Relaxed structures from a DFT study of these cases:
- an O vacancy with 2 N in place of 2 O beside it near the interface of amorphous SiO2 on amorphous InGaZnO4 (model 2)
- an O vacancy near the interface of amorphous SiO2 on amorphous InGaZnO4 (model 2)

They can include metastable forms and reference structures, such as a clean host or a free molecule. Learned potentials proposed many of the starting structures, and made any amorphous part.

A periodic cell (Ga20In20N2O147Si35Zn20, charge +3, net moment 1 μB), relaxed in r2SCAN:
244
Lattice="11 0 0 0 11 0 0 0 26.7144" pbc="T T T"
O 4.819 3.135 -0.002
In 8.489 5.707 0.026
Zn 9.051 1.085 0.112
O 7.027 1.387 0.116
O 3.657 8.997 0.142
O 7.326 3.886 0.543
Zn 10.802 3.427 0.657
O 6.831 6.845 0.727
Zn 5.909 0.06 0.83
O 9.767 10.426 0.829
O 6.857 9.402 0.873
Ga 2.647 10.443 1.052
Zn 2.823 7.491 1.208
O 9.884 7.702 1.243
Zn 2.445 2.518 1.703
O 4.103 6.149 1.691
O 4.295 0.031 1.792
O 9.627 2.246 1.78
O 1.542 9.133 1.783
O 1.647 0.807 2.147
O 1.069 3.982 2.116
O 9.167 5.261 2.056
In 8.61 9.104 2.135
Zn 10.683 0.564 2.174
Zn 10.889 6.408 2.23
In 8.063 3.408 2.541
In 5.875 6.565 2.572
O 1.641 6.762 2.903
O 3.571 3.209 3.069
In 2.988 5.183 3.186
O 6.753 2.008 3.377
O 7.6 7.595 3.434
Ga 4.705 10.232 3.45
O 9.181 10.744 3.411
Ga 1.761 8.512 3.57
O 6.936 5.023 3.733
O 3.68 8.714 3.675
O 6.519 10.185 3.725
Ga 8.664 5.943 3.787
Zn 4.957 2.331 4.003
In 0.297 3.468 3.985
Zn 2.081 0.638 4.079
Ga 7.648 0.606 4.141
O 10.244 6.671 4.333
O 9.315 3.95 4.367
O 4.617 6.207 4.419
O 3.995 0.572 4.521
O 1.037 9.918 4.554
O 0.523 1.575 4.718
Zn 6.971 8.629 5.04
O 1.823 4.649 5.098
Zn 10.201 10.941 5.074
Ga 5.924 5.152 5.383
Ga 3.875 7.689 5.404
O 1.948 7.746 5.516
O 8.627 1.202 5.637
O 4.826 3.606 5.679
O 5.181 8.991 5.929
In 0.423 6.316 6.005
O 8.42 9.439 6.018
Ga 3 3.639 6.172
In 9.09 3.137 6.332
O 6.806 6.611 6.269
Ga 1.198 9.4 6.413
O 2.732 1.819 6.526
In 4.332 0.088 6.596
O 6.164 0.984 6.71
O 7.219 4.086 6.675
O 0.116 3.151 6.825
O 0.055 10.857 6.848
Ga 0.915 1.486 6.886
O 9.746 5.356 7.04
O 4.134 6.665 6.995
Zn 7.853 0.182 7.183
O 2.785 9.832 7.249
Zn 5.888 2.769 7.303
Ga 7.962 5.704 7.434
O 10.952 8.22 7.405
Zn 5.656 7.794 7.504
Ga 9.13 8.715 7.504
O 3.152 4.086 7.963
O 1.29 6.082 8.096
Zn 0.157 4.469 8.277
Ga 3.172 5.953 8.34
O 8.219 7.373 8.451
O 8.997 2.155 8.581
O 8.508 10.075 8.665
O 4.193 0.761 8.816
O 1.157 1.532 8.827
Zn 2.934 2.292 8.798
O 5.403 8.904 9.012
Ga 0.815 7.691 9.16
In 3.425 9.766 9.234
O 7.962 4.934 9.253
O 6.033 2.957 9.356
Ga 10.602 2.024 9.647
O 2.718 7.705 9.555
Ga 7.916 3.137 9.711
O 4.387 5.859 9.786
O 0.852 9.529 9.79
Zn 10.049 10.203 9.774
Ga 8.925 6.348 9.915
N 10.69 3.904 10.087
Ga 5.128 4.304 10.311
O 10.52 7.089 10.327
In 6.98 8.906 10.317
O 3.681 3.08 10.668
In 5.005 1.275 10.774
O 10.458 0.745 11.019
N 0.535 4.164 11.094
Ga 3.708 7.156 11.114
O 3.412 10.807 11.184
O 7.904 7.019 11.29
O 8.811 9.516 11.276
O 6.302 10.715 11.333
O 7.903 2.401 11.392
Ga 2.389 4.101 11.552
In 1.365 10.382 11.624
O 5.342 7.891 11.797
In 8.333 0.458 11.932
O 5.886 4.659 11.912
O 2.945 5.817 12.186
O 2.704 8.539 12.267
In 9.518 7.958 12.466
In 4.548 9.653 12.649
Zn 10.794 4.81 12.733
Zn 6.863 3.242 12.855
In 6.624 6.319 12.864
O 5.429 1.952 12.989
O 0.086 9.354 13.137
O 10.807 6.573 13.205
Zn 1.486 7.397 13.186
O 2.127 3.72 13.352
O 1.489 0.388 13.565
O 10.154 3.313 13.783
O 8.235 0.106 13.903
O 7.853 4.543 13.895
O 8.063 7.391 13.959
In 0.879 2.262 14.251
In 3.27 5.233 14.289
O 4.947 10.689 14.278
Si 5.064 1.267 14.442
O 5.104 6.367 14.41
Si 0.63 10.242 14.403
Si 9.032 3.928 14.835
O 3.635 1.886 14.979
O 2.07 6.787 15.038
O 10.537 0.17 15.175
Si 8.943 10.693 15.265
O 1.463 9.334 15.413
Si 8.037 7.862 15.523
O 3.934 8.503 15.505
O 9.072 9.099 15.53
O 6.095 1.722 15.619
O 8.494 2.696 15.695
Si 5.124 7.432 15.687
O 9.833 4.938 15.822
O 6.484 8.261 15.778
Si 2.411 8.122 15.933
O 1.485 3.033 15.986
Si 3.027 2.716 16.225
O 3.863 4.194 16.179
O 8.174 0.29 16.536
Si 7.462 1.735 16.484
O 8.394 6.824 16.688
O 4.756 6.523 16.968
Si 9.395 5.66 17.221
O 6.225 4.442 17.446
Si 4.729 4.972 17.395
O 2.297 7.951 17.508
O 3.185 1.993 17.631
O 7.325 2.234 18.006
O 10.555 6.319 18.123
O 8.669 4.575 18.165
O 0.791 0.865 18.429
Si 7.307 3.781 18.48
Si 2.076 1.839 18.813
O 3.988 4.69 18.774
Si 2.537 8.05 19.115
O 1.479 3.27 19.255
O 9.961 9.837 19.257
O 3.005 9.534 19.516
Si 10.903 0.138 19.598
Si 10.868 6.612 19.708
O 3.683 7.072 19.664
O 1.168 7.56 19.793
O 2.975 1.156 19.969
O 6.962 3.889 20.028
Si 3.851 5.556 20.16
O 9.924 1.199 20.361
O 9.708 7.489 20.429
O 0.095 5.183 20.459
Si 1.276 4.081 20.647
Si 9.337 9.057 20.588
Si 2.61 10.7 20.571
O 1.01 10.663 20.692
O 7.744 9.133 20.931
O 2.624 4.92 20.979
O 5.184 5.511 21.032
Si 6.384 4.506 21.407
Si 9.44 0.638 21.82
O 1.059 2.951 21.793
O 9.871 10.026 21.833
O 7.823 0.585 21.979
O 3.249 10.573 22.017
O 7.484 5.341 22.204
Si 7.297 10.041 22.229
O 5.785 3.276 22.26
O 5.706 9.894 22.323
O 10.136 1.546 22.955
Si 4.468 10.617 23.045
Si 0.568 2.278 23.174
O 8.864 7.338 23.319
O 9.719 4.924 23.439
O 4.955 1.086 23.488
Si 8.345 5.803 23.485
Si 5.329 2.634 23.642
O 7.907 9.681 23.702
O 1.482 1.202 24.015
O 3.967 3.341 24.227
O 0.603 3.445 24.285
O 1.013 5.978 24.309
Si 8.945 8.601 24.326
O 3.958 9.867 24.378
Si 10.874 4.845 24.532
O 6.501 2.856 24.758
O 3.302 7.288 24.811
O 10.404 9.079 24.758
O 7.62 5.579 24.888
Si 4.098 8.6 25.345
Si 2.142 6.324 25.404
O 5.674 8.241 25.412
Si 1.283 1.228 25.634
Si 3.518 3.49 25.759
O 8.265 8.125 25.767
O 2.81 4.922 25.988
O 10.342 4.843 26.094
O 10.859 1.76 26.206
O 1.622 10.765 26.248
O 2.439 2.32 26.308
Si 6.423 2.871 26.373
Si 6.831 8.173 26.499
O 1.411 7.107 26.621
In 0.1 8.926 26.675

A periodic cell (Ga20In20N2O147Si35Zn20, charge +4, net moment 2 μB), relaxed in r2SCAN:
244
Lattice="11 0 0 0 11 0 0 0 26.7144" pbc="T T T"
O 4.839 3.155 -0.002
Zn 9.09 1.129 0.097
O 7.053 1.384 0.169
O 3.714 9.038 0.177
O 7.361 3.869 0.492
Zn 10.863 3.484 0.582
O 6.826 6.825 0.69
Zn 5.923 0.033 0.833
O 9.79 10.484 0.824
O 6.888 9.395 0.872
Ga 2.686 10.48 1.081
Zn 2.842 7.521 1.206
O 9.944 7.803 1.292
Zn 2.544 2.525 1.671
O 4.103 6.163 1.681
O 4.32 0.09 1.828
O 9.742 2.331 1.808
O 1.6 9.166 1.808
O 1.172 4.036 2.017
O 9.18 5.305 1.98
In 8.636 9.171 2.138
Zn 10.713 0.587 2.173
O 1.668 0.863 2.206
Zn 10.925 6.465 2.209
In 8.085 3.435 2.488
In 5.867 6.611 2.541
O 1.674 6.79 2.939
O 3.586 3.218 3.106
In 3 5.196 3.18
O 6.807 2.07 3.448
O 7.58 7.641 3.374
O 9.21 10.832 3.4
Ga 4.725 10.283 3.486
Ga 1.83 8.546 3.588
O 6.961 5.052 3.672
Ga 8.659 6.033 3.677
O 3.744 8.744 3.723
In 0.315 3.407 3.772
O 6.54 10.229 3.75
Zn 4.984 2.341 4.024
Zn 2.073 0.675 4.142
Ga 7.673 0.633 4.18
O 10.253 6.696 4.242
O 9.377 3.943 4.256
O 4.606 6.215 4.424
O 4.018 0.597 4.59
O 1.072 9.94 4.574
O 0.559 1.687 4.855
Zn 7.01 8.645 5.033
O 1.769 4.603 5.124
Zn 10.086 10.696 5.156
Ga 5.946 5.155 5.313
Ga 3.942 7.702 5.454
O 2.013 7.762 5.532
O 8.596 1.132 5.739
O 4.85 3.636 5.684
O 8.677 9.272 5.762
In 0.476 6.335 5.88
O 5.268 8.995 5.99
In 9.117 3.125 6.131
Ga 3.021 3.649 6.17
O 6.823 6.582 6.181
Ga 1.253 9.403 6.431
O 2.744 1.843 6.581
O 7.292 4.061 6.636
In 4.386 0.081 6.669
O 9.822 5.354 6.845
O 6.143 1.067 6.914
Ga 0.914 1.46 6.852
O 0.065 10.818 6.856
O 4.174 6.706 7.078
O 10.825 2.912 7.268
Ga 8.05 5.686 7.292
O 2.835 9.827 7.281
Zn 5.856 2.896 7.362
O 10.986 8.198 7.362
Ga 9.165 8.724 7.377
Zn 7.891 0.549 7.536
Zn 5.746 7.787 7.558
O 3.217 4.08 7.97
O 1.289 6.065 8.111
Zn 0.03 4.593 8.231
O 8.163 7.374 8.238
Ga 3.168 5.943 8.368
O 8.512 10.014 8.588
O 1.23 1.365 8.828
O 8.813 1.901 8.845
Zn 2.934 2.269 8.785
O 4.144 0.729 9.005
Ga 0.768 7.695 9.111
O 5.385 8.908 9.071
O 8.298 4.902 9.16
In 3.392 9.747 9.308
O 6.045 3.133 9.382
Ga 10.609 1.857 9.456
O 2.644 7.719 9.598
O 0.822 9.527 9.75
Ga 7.872 3.193 9.787
Ga 8.736 6.55 9.82
Zn 10.005 10.118 9.799
O 4.216 5.826 9.934
N 10.967 3.718 10.01
O 10.371 7.204 10.218
In 6.995 9.312 10.223
Ga 5.012 4.279 10.396
O 3.574 3.051 10.729
O 6.663 0.274 10.941
O 10.511 0.728 11.006
In 4.822 1.181 11.01
N 0.437 4.006 11.144
O 7.644 7.224 11.121
Ga 3.452 7.116 11.203
O 8.779 9.626 11.317
O 3.367 10.61 11.393
O 8.339 2.865 11.551
In 1.224 10.268 11.643
Ga 2.288 3.978 11.711
In 8.505 0.709 11.924
O 5.902 4.664 11.935
O 4.954 7.939 11.99
O 2.723 5.718 12.28
In 9.354 7.929 12.412
O 2.285 8.351 12.383
Zn 9.868 4.447 12.473
In 6.349 6.508 12.679
Zn 6.901 3.309 12.938
O 10.443 6.249 12.878
O 5.445 2.014 13.042
O 10.849 9.287 13.148
Zn 1.162 6.93 13.151
In 3.951 9.394 13.16
O 2.337 3.415 13.431
O 1.488 0.147 13.634
O 8.235 0.317 13.888
O 10.29 3.108 13.892
O 8.164 4.445 13.862
O 7.864 7.337 13.853
O 5.138 10.641 14.134
In 0.982 2.068 14.322
In 3.211 5.043 14.39
O 5.029 6.191 14.396
Si 0.488 10.07 14.418
Si 5.139 1.205 14.456
Si 9.221 3.809 14.938
O 3.675 1.639 15.077
O 1.913 6.564 15.05
O 10.487 0.063 15.219
Si 8.857 10.707 15.223
O 3.786 8.335 15.305
Si 7.912 7.794 15.425
O 1.292 9.104 15.396
O 8.866 9.09 15.361
O 6.143 1.725 15.619
Si 5.017 7.277 15.634
O 8.552 2.687 15.839
O 6.354 8.124 15.774
O 9.995 4.869 15.886
Si 2.268 7.925 15.893
O 1.56 2.874 16.048
O 3.915 4.013 16.221
Si 3.094 2.53 16.302
O 8.129 0.248 16.549
Si 7.475 1.719 16.544
O 8.418 6.761 16.533
O 4.567 6.421 16.914
Si 9.421 5.657 17.196
O 6.249 4.503 17.443
Si 4.71 4.888 17.418
O 2.313 7.881 17.471
O 3.245 1.856 17.727
O 7.281 2.246 18.047
O 8.68 4.589 18.147
O 10.516 6.389 18.117
O 0.806 0.81 18.473
Si 7.315 3.81 18.48
O 4.016 4.61 18.815
Si 2.092 1.77 18.88
Si 2.543 8.008 19.087
O 1.517 3.228 19.257
O 9.924 9.81 19.29
O 3.01 9.497 19.471
Si 10.903 0.081 19.63
O 3.689 7.022 19.613
Si 10.861 6.609 19.708
O 1.176 7.538 19.774
O 6.964 3.939 20.019
O 2.945 1.098 20.077
Si 3.853 5.527 20.173
O 9.959 1.169 20.4
O 0.093 5.155 20.402
O 9.725 7.47 20.478
Si 1.275 4.061 20.63
Si 9.33 9.033 20.637
Si 2.599 10.603 20.593
O 1.001 10.539 20.7
O 2.61 4.915 20.982
O 7.742 9.104 20.989
O 5.172 5.525 21.062
Si 6.411 4.557 21.405
O 1.044 2.942 21.781
Si 9.451 0.624 21.855
O 9.868 10.009 21.877
O 7.833 0.576 22.007
O 3.236 10.399 22.031
O 7.531 5.422 22.135
O 5.862 3.324 22.281
Si 7.306 10.035 22.274
O 5.719 9.885 22.376
O 10.147 1.542 22.987
Si 4.455 10.611 23.042
Si 0.577 2.287 23.176
O 4.872 1.131 23.349
O 8.92 7.369 23.326
O 9.763 4.959 23.385
Si 8.386 5.835 23.434
Si 5.335 2.638 23.611
O 7.916 9.691 23.755
O 1.508 1.22 24.017
O 4.002 3.38 24.219
O 0.634 3.475 24.266
O 1.052 6.019 24.292
Si 8.98 8.62 24.346
O 3.993 9.952 24.443
Si 10.91 4.884 24.487
O 6.498 2.753 24.754
O 7.625 5.559 24.811
O 3.321 7.354 24.828
O 10.427 9.126 24.781
Si 2.168 6.367 25.399
O 5.707 8.276 25.404
Si 4.133 8.651 25.367
Si 1.314 1.255 25.633
Si 3.546 3.529 25.745
O 8.307 8.088 25.779
O 10.358 4.889 26.044
O 2.842 4.962 25.974
O 10.885 1.795 26.187
O 2.468 2.353 26.3
O 1.65 10.807 26.286
Si 6.432 2.841 26.363
Si 6.861 8.17 26.491
O 1.429 7.137 26.626
In 8.472 5.688 26.665
In 0.132 8.971 26.686

A periodic cell (Ga20In20N2O147Si35Zn20, charge +2), relaxed in r2SCAN:
244
Lattice="11 0 0 0 11 0 0 0 26.7144" pbc="T T T"
In 0.139 8.899 0.022
Zn 9.001 0.967 0.093
O 6.962 1.232 0.073
O 3.691 9.058 0.161
O 7.256 3.747 0.469
Zn 10.652 3.345 0.638
O 6.821 6.775 0.7
O 6.899 9.323 0.933
O 9.794 10.375 0.852
Zn 5.881 10.943 0.919
Ga 2.641 10.513 1.082
Zn 2.878 7.555 1.262
O 10.025 7.666 1.364
O 9.479 2.157 1.696
O 4.162 6.224 1.739
Zn 2.244 2.666 1.756
O 1.582 9.175 1.806
O 4.277 0.031 1.886
O 9.062 5.161 1.961
Zn 0.067 6.161 1.961
O 1.589 0.871 2.107
O 0.845 4.117 2.076
In 8.69 9.041 2.163
Zn 10.607 0.597 2.259
In 7.944 3.333 2.505
In 5.935 6.624 2.605
O 1.692 6.799 2.89
O 3.504 3.312 3.009
In 3.084 5.306 3.313
O 6.635 1.942 3.361
O 9.139 10.724 3.413
O 7.722 7.549 3.458
Ga 1.723 8.53 3.592
Ga 4.676 10.275 3.571
O 6.875 5.027 3.708
Ga 8.685 5.844 3.7
O 3.62 8.791 3.791
O 6.488 10.128 3.802
Zn 2.015 0.675 4.02
Zn 4.848 2.386 3.99
In 0.18 3.837 4.091
Ga 7.592 0.584 4.151
O 9.099 3.8 4.317
O 10.433 6.092 4.259
O 4.651 6.33 4.471
O 0.922 9.963 4.546
O 3.911 0.633 4.597
O 0.565 1.822 4.561
Zn 7.04 8.58 5.144
O 1.881 4.758 5.154
Zn 9.93 10.583 5.231
Ga 5.939 5.228 5.407
O 1.893 7.794 5.511
Ga 3.868 7.787 5.493
O 8.574 1.106 5.641
O 4.773 3.665 5.631
O 8.71 9.168 5.932
O 5.213 9.073 6.004
In 0.377 6.409 6.106
Ga 3.004 3.744 6.237
O 6.805 6.738 6.238
In 8.849 3.152 6.299
Ga 0.77 1.721 6.444
Ga 1.219 9.449 6.39
O 2.596 1.948 6.623
In 4.33 0.116 6.677
O 10.932 3.324 6.702
O 7.071 4.262 6.702
O 0.159 0.026 6.828
O 6.115 1.086 6.813
O 4.112 6.733 7.041
O 9.646 5.596 7.109
O 2.805 9.793 7.215
Zn 5.78 2.893 7.339
Zn 7.853 0.539 7.482
O 10.977 8.341 7.451
Ga 7.882 5.899 7.561
Zn 5.66 7.871 7.585
Ga 9.09 8.793 7.674
O 3.192 4.121 8.034
O 1.241 6.066 8.084
O 8.6 2.246 8.231
Zn 10.979 4.492 8.26
Ga 3.141 6.004 8.387
O 7.875 7.649 8.513
O 8.918 10.378 8.603
O 4.003 0.769 8.807
Zn 2.702 2.271 8.766
Zn 10.776 10.984 8.831
O 0.834 1.699 9.067
O 5.262 8.894 9.144
O 7.9 4.965 9.24
Ga 0.787 7.741 9.162
In 3.299 9.746 9.28
O 5.915 2.938 9.406
Ga 7.813 3.128 9.594
O 2.661 7.609 9.578
O 1.045 9.673 9.679
O 4.456 5.884 9.783
N 10.409 4.207 10.103
Ga 9.265 5.789 10.237
O 10.447 7.217 10.26
In 6.944 8.605 10.344
Ga 5.037 4.286 10.367
Ga 10.803 2.316 10.469
In 4.908 1.261 10.723
O 3.562 3.083 10.672
Ga 3.789 7.134 11.115
N 0.476 3.947 11.195
O 6.225 10.697 11.246
O 3.341 10.837 11.226
O 10.5 0.735 11.337
O 8.038 2.332 11.251
O 8.106 6.612 11.409
O 8.589 9.323 11.364
Ga 2.315 4.116 11.564
In 1.271 10.446 11.617
In 8.322 0.304 11.782
O 5.481 7.794 11.826
O 5.84 4.543 11.965
O 3.004 5.767 12.167
O 2.857 8.476 12.226
In 9.55 7.867 12.414
In 4.649 9.671 12.551
Zn 6.939 3.098 12.735
Zn 10.945 4.727 12.904
In 6.711 6.15 12.919
O 5.438 1.896 12.954
O 10.925 6.533 13.101
Zn 1.571 7.402 13.119
O 0.162 9.28 13.119
O 2.044 3.725 13.386
O 1.562 0.314 13.627
O 8.255 0.178 13.825
O 10.167 3.243 13.855
O 7.82 4.382 13.91
O 8.148 7.225 14.008
In 3.317 5.191 14.249
In 0.871 2.155 14.287
O 4.941 10.646 14.26
Si 5.083 1.225 14.411
O 5.13 6.319 14.418
Si 0.66 10.171 14.407
Si 9.019 3.853 14.866
O 3.665 1.878 14.963
O 2.104 6.738 14.988
O 10.546 0.121 15.131
Si 8.932 10.677 15.169
O 9.072 9.08 15.421
Si 8.067 7.821 15.509
O 3.947 8.458 15.541
O 1.448 9.26 15.455
O 6.113 1.684 15.594
Si 5.152 7.398 15.677
O 6.511 8.233 15.736
O 8.534 2.647 15.786
O 9.775 4.934 15.82
Si 2.422 8.047 15.915
O 1.488 2.937 16.017
Si 3.044 2.677 16.219
O 3.84 4.178 16.179
O 8.167 0.215 16.479
Si 7.463 1.662 16.48
O 8.418 6.863 16.753
O 4.83 6.488 16.977
Si 9.366 5.636 17.236
O 6.206 4.334 17.42
Si 4.738 4.937 17.379
O 2.289 7.803 17.484
O 3.231 1.964 17.634
O 7.321 2.142 18.015
O 10.55 6.246 18.148
O 8.632 4.541 18.167
O 0.819 0.839 18.433
Si 7.292 3.698 18.462
Si 2.115 1.804 18.809
O 4.001 4.685 18.768
Si 2.534 7.994 19.074
O 1.527 3.235 19.267
O 9.98 9.802 19.268
O 2.97 9.508 19.4
Si 10.924 0.106 19.594
Si 10.882 6.563 19.718
O 3.695 7.069 19.679
O 1.178 7.517 19.787
O 3.006 1.103 19.968
O 6.931 3.807 20.009
Si 3.88 5.549 20.152
O 9.945 1.167 20.357
O 0.131 5.143 20.479
O 9.737 7.453 20.452
Si 2.627 10.63 20.519
Si 9.37 9.023 20.607
Si 1.322 4.05 20.654
O 1.031 10.624 20.686
O 2.667 4.896 20.985
O 5.228 5.522 21.003
O 7.782 9.092 20.973
Si 6.399 4.483 21.376
Si 9.464 0.615 21.82
O 1.105 2.92 21.8
O 9.906 10.006 21.843
O 3.296 10.386 21.936
O 7.849 0.549 21.995
O 7.554 5.298 22.119
O 5.756 3.304 22.265
Si 7.348 10.002 22.275
O 5.763 9.831 22.389
O 10.149 1.547 22.942
Si 4.468 10.547 23.006
Si 0.586 2.263 23.177
O 4.861 1.068 23.333
O 8.858 7.318 23.316
O 9.761 4.934 23.422
Si 8.363 5.771 23.431
Si 5.267 2.591 23.598
O 7.981 9.669 23.747
O 1.477 1.174 24.019
O 3.917 3.285 24.223
O 0.618 3.437 24.279
O 1.046 5.963 24.374
Si 8.986 8.548 24.361
O 3.955 9.849 24.365
Si 10.892 4.837 24.54
O 6.445 2.718 24.718
O 7.57 5.505 24.79
O 10.453 8.984 24.802
O 3.323 7.285 24.89
O 5.703 8.274 25.435
Si 4.119 8.617 25.375
Si 2.181 6.293 25.472
Si 1.24 1.202 25.638
Si 3.482 3.423 25.764
O 8.294 8.052 25.789
O 2.861 4.89 26.021
O 10.303 4.817 26.079
O 10.788 1.707 26.151
O 2.347 2.326 26.318
Si 6.359 2.706 26.331
O 1.621 10.752 26.254
Si 6.859 8.132 26.52
O 4.772 2.988 26.688
In 8.365 5.538 26.667
O 1.447 7.043 26.711

A periodic cell (Ga20In20N2O147Si35Zn20, charge +3, net moment 1 μB), relaxed in r2SCAN:
244
Lattice="11 0 0 0 11 0 0 0 26.7144" pbc="T T T"
In 8.501 5.733 0.023
Zn 9.104 1.091 0.148
O 7.063 1.416 0.127
O 3.674 9.008 0.134
O 7.32 3.922 0.54
Zn 10.829 3.445 0.609
O 6.831 6.86 0.725
Zn 5.951 0.082 0.823
O 6.893 9.422 0.876
O 9.844 10.472 0.913
Ga 2.672 10.463 1.03
Zn 2.822 7.511 1.197
O 9.888 7.721 1.228
Zn 2.471 2.529 1.679
O 4.089 6.164 1.686
O 4.338 0.027 1.77
O 9.635 2.306 1.757
O 1.577 9.135 1.773
O 1.736 0.805 2.093
O 1.103 4.023 2.061
O 9.164 5.285 2.063
In 8.636 9.121 2.144
Zn 10.876 6.434 2.229
Zn 10.713 0.666 2.308
In 8.045 3.418 2.526
In 5.864 6.566 2.565
O 1.618 6.775 2.926
O 3.562 3.22 3.081
In 2.962 5.189 3.163
O 6.75 2.012 3.387
O 7.58 7.596 3.438
Ga 4.684 10.232 3.425
O 9.121 10.723 3.451
Ga 1.767 8.534 3.561
O 6.908 5.017 3.727
O 3.681 8.706 3.683
Ga 8.639 5.949 3.792
O 6.479 10.18 3.768
In 0.246 3.512 3.892
Zn 4.95 2.327 3.987
Zn 2.063 0.691 4.077
Ga 7.612 0.595 4.165
O 0.325 1.522 4.281
O 10.212 6.693 4.35
O 9.284 3.974 4.366
O 4.593 6.187 4.418
O 3.981 0.572 4.502
O 1.053 9.931 4.564
Zn 6.942 8.624 5.037
O 1.771 4.623 5.081
Zn 10.196 10.991 5.069
Ga 5.892 5.127 5.379
Ga 3.861 7.663 5.404
O 1.941 7.741 5.532
O 8.593 1.182 5.669
O 4.785 3.581 5.702
In 0.411 6.307 5.992
O 5.152 8.962 5.96
Ga 2.936 3.581 6.141
O 8.367 9.416 6.057
In 9.098 3.11 6.309
O 6.79 6.567 6.278
O 2.636 1.752 6.43
Ga 1.188 9.383 6.402
In 4.306 0.055 6.564
O 6.135 0.944 6.719
O 7.213 4.041 6.672
O 0.128 3.035 6.795
O 0.044 10.857 6.835
O 9.754 5.28 7.027
O 4.123 6.623 6.996
Ga 0.933 1.414 7.107
Zn 7.818 0.129 7.189
Zn 5.876 2.736 7.286
O 2.744 9.857 7.275
Ga 7.965 5.656 7.424
O 10.94 8.216 7.406
Zn 5.648 7.752 7.51
Ga 9.114 8.687 7.515
O 3.051 4.036 7.941
O 1.271 6.075 8.092
Zn 0.189 4.409 8.236
Ga 3.143 5.912 8.324
O 8.23 7.32 8.437
O 9.014 2.123 8.619
O 8.485 10.035 8.694
O 4.177 0.772 8.818
Zn 2.954 2.312 8.881
O 1.172 1.521 8.972
O 5.403 8.875 9.016
Ga 0.805 7.687 9.16
In 3.442 9.76 9.236
O 7.962 4.9 9.255
O 6.016 2.94 9.356
O 2.708 7.71 9.558
Ga 10.568 2.026 9.742
Ga 7.895 3.105 9.703
O 4.339 5.821 9.783
O 0.82 9.523 9.801
Zn 10.018 10.184 9.813
Ga 8.925 6.317 9.913
N 10.728 3.914 10.069
Ga 5.14 4.299 10.319
O 10.509 7.082 10.33
In 6.979 8.892 10.323
O 3.688 3.079 10.697
In 5.01 1.264 10.787
O 10.432 0.725 11.074
N 0.559 4.172 11.087
Ga 3.698 7.154 11.108
O 3.416 10.796 11.185
O 7.901 7 11.283
O 8.793 9.502 11.311
O 6.295 10.7 11.341
O 7.896 2.386 11.393
Ga 2.403 4.128 11.563
In 1.368 10.362 11.628
O 5.335 7.88 11.794
O 5.896 4.657 11.914
In 8.312 0.444 11.964
O 2.962 5.827 12.209
O 2.698 8.537 12.272
In 9.528 7.929 12.458
Zn 10.811 4.779 12.742
In 4.543 9.64 12.659
Zn 6.874 3.241 12.86
In 6.625 6.317 12.87
O 5.446 1.945 12.997
O 0.087 9.335 13.146
O 10.816 6.548 13.2
Zn 1.486 7.392 13.199
O 2.115 3.731 13.358
O 1.49 0.376 13.565
O 10.155 3.292 13.79
O 8.212 0.119 13.936
O 7.865 4.543 13.891
O 8.067 7.393 13.957
In 0.888 2.25 14.259
In 3.267 5.234 14.31
O 4.942 10.685 14.281
Si 5.072 1.262 14.45
O 5.108 6.362 14.416
Si 0.627 10.234 14.405
Si 9.038 3.925 14.839
O 3.642 1.893 14.975
O 2.066 6.788 15.052
O 10.537 0.168 15.172
Si 8.942 10.696 15.283
O 1.464 9.336 15.421
Si 8.039 7.862 15.523
O 3.935 8.501 15.498
O 9.07 9.101 15.54
O 6.094 1.708 15.637
O 8.484 2.704 15.706
Si 5.126 7.431 15.689
O 9.847 4.937 15.816
O 6.487 8.26 15.778
Si 2.414 8.126 15.939
O 1.496 3.038 15.986
Si 3.037 2.716 16.228
O 3.873 4.194 16.187
Si 7.463 1.736 16.5
O 8.19 0.299 16.562
O 8.398 6.817 16.68
O 4.754 6.527 16.971
Si 9.408 5.661 17.215
O 6.242 4.458 17.441
Si 4.742 4.977 17.402
O 2.308 7.962 17.514
O 3.192 1.985 17.628
O 7.322 2.244 18.019
O 10.564 6.332 18.114
O 8.688 4.573 18.158
O 0.796 0.869 18.426
Si 7.319 3.795 18.481
Si 2.08 1.842 18.811
O 4.008 4.688 18.782
Si 2.546 8.056 19.122
O 1.488 3.278 19.242
O 9.966 9.841 19.256
O 3.018 9.539 19.526
Si 10.907 0.141 19.596
Si 10.873 6.62 19.702
O 3.689 7.072 19.663
O 1.174 7.567 19.793
O 2.978 1.163 19.969
O 6.976 3.925 20.025
Si 3.858 5.559 20.166
O 9.931 1.204 20.357
O 0.098 5.188 20.444
O 9.713 7.494 20.424
Si 1.278 4.086 20.635
Si 9.342 9.063 20.589
Si 2.615 10.708 20.574
O 1.016 10.664 20.688
O 7.75 9.137 20.932
O 2.624 4.925 20.974
O 5.183 5.519 21.047
Si 6.4 4.532 21.411
Si 9.444 0.646 21.817
O 1.056 2.954 21.776
O 9.876 10.034 21.832
O 7.828 0.592 21.971
O 3.253 10.59 22.021
O 7.493 5.384 22.198
Si 7.301 10.05 22.226
O 5.825 3.287 22.258
O 5.709 9.907 22.311
O 10.138 1.559 22.95
Si 4.478 10.633 23.042
Si 0.571 2.291 23.164
O 8.895 7.364 23.324
O 9.733 4.948 23.417
O 4.971 1.102 23.479
Si 8.363 5.831 23.479
Si 5.355 2.648 23.636
O 7.905 9.694 23.702
O 1.493 1.218 23.995
O 3.995 3.365 24.21
O 0.61 3.466 24.266
O 1.03 5.998 24.291
Si 8.955 8.628 24.333
O 3.974 9.884 24.375
Si 10.887 4.869 24.511
O 6.524 2.863 24.755
O 3.323 7.302 24.803
O 10.4 9.135 24.776
O 7.638 5.598 24.88
Si 4.115 8.615 25.339
Si 2.156 6.343 25.392
O 5.694 8.267 25.411
Si 1.304 1.233 25.616
Si 3.534 3.505 25.74
O 8.277 8.135 25.767
O 2.823 4.936 25.971
O 10.35 4.871 26.073
O 10.883 1.774 26.186
O 1.645 10.765 26.214
O 2.46 2.33 26.278
Si 6.44 2.888 26.37
Si 6.846 8.192 26.503
O 1.419 7.127 26.605
O 4.832 3.146 26.701
In 0.119 8.973 26.687
